Relaxed crystal structures

Sc4AsS2 (Cmcm), relaxed in r2SCAN+rVV10:
{"group": "Cmcm", "cell": {"a": 3.688, "b": 11.93, "c": 12.104}, "sites": [["Sc", "4a", 0, 0, 0], ["Sc", "4c", 0, 0.4444, 0.25], ["Sc", "8f", 0, 0.2705, 0.6216], ["As", "4c", 0, 0.1073, 0.25], ["S", "8f", 0, 0.3647, 0.0612]]}

Y4PbS2 (Cmcm), relaxed in r2SCAN+rVV10:
{"group": "Cmcm", "cell": {"a": 4.041, "b": 12.978, "c": 13.35}, "sites": [["Y", "4a", 0, 0, 0], ["Y", "4c", 0, 0.4308, 0.25], ["Y", "8f", 0, 0.2643, 0.6159], ["Pb", "4c", 0, 0.1089, 0.25], ["S", "8f", 0, 0.3671, 0.0581]]}

Ba4BiS2 (Cmcm), relaxed in r2SCAN+rVV10:
{"group": "Cmcm", "cell": {"a": 4.741, "b": 14.951, "c": 15.361}, "sites": [["Ba", "4a", 0, 0, 0], ["Ba", "4c", 0, 0.4409, 0.25], ["Ba", "8f", 0, 0.2672, 0.6195], ["Bi", "4c", 0, 0.1144, 0.25], ["S", "8f", 0, 0.3673, 0.056]]}

Ba4BiS2 (Cmcm), relaxed in LDA:
{"group": "Cmcm", "cell": {"a": 4.637, "b": 14.443, "c": 15.066}, "sites": [["Ba", "4a", 0, 0, 0], ["Ba", "4c", 0, 0.4406, 0.25], ["Ba", "8f", 0, 0.2691, 0.6165], ["Bi", "4c", 0, 0.1121, 0.25], ["S", "8f", 0, 0.366, 0.0593]]}

Y4TeS2 (Cmcm), relaxed in r2SCAN+rVV10:
{"group": "Cmcm", "cell": {"a": 3.942, "b": 12.929, "c": 13.445}, "sites": [["Y", "4a", 0, 0, 0], ["Y", "4c", 0, 0.4257, 0.25], ["Y", "8f", 0, 0.2704, 0.6151], ["Te", "4c", 0, 0.1049, 0.25], ["S", "8f", 0, 0.3652, 0.0608]]}

Sc4SeS2 (Cmcm), relaxed in r2SCAN+rVV10:
{"group": "Cmcm", "cell": {"a": 3.613, "b": 11.975, "c": 12.288}, "sites": [["Sc", "4a", 0, 0, 0], ["Sc", "4c", 0, 0.4336, 0.25], ["Sc", "8f", 0, 0.2741, 0.6205], ["Se", "4c", 0, 0.1026, 0.25], ["S", "8f", 0, 0.3633, 0.0615]]}
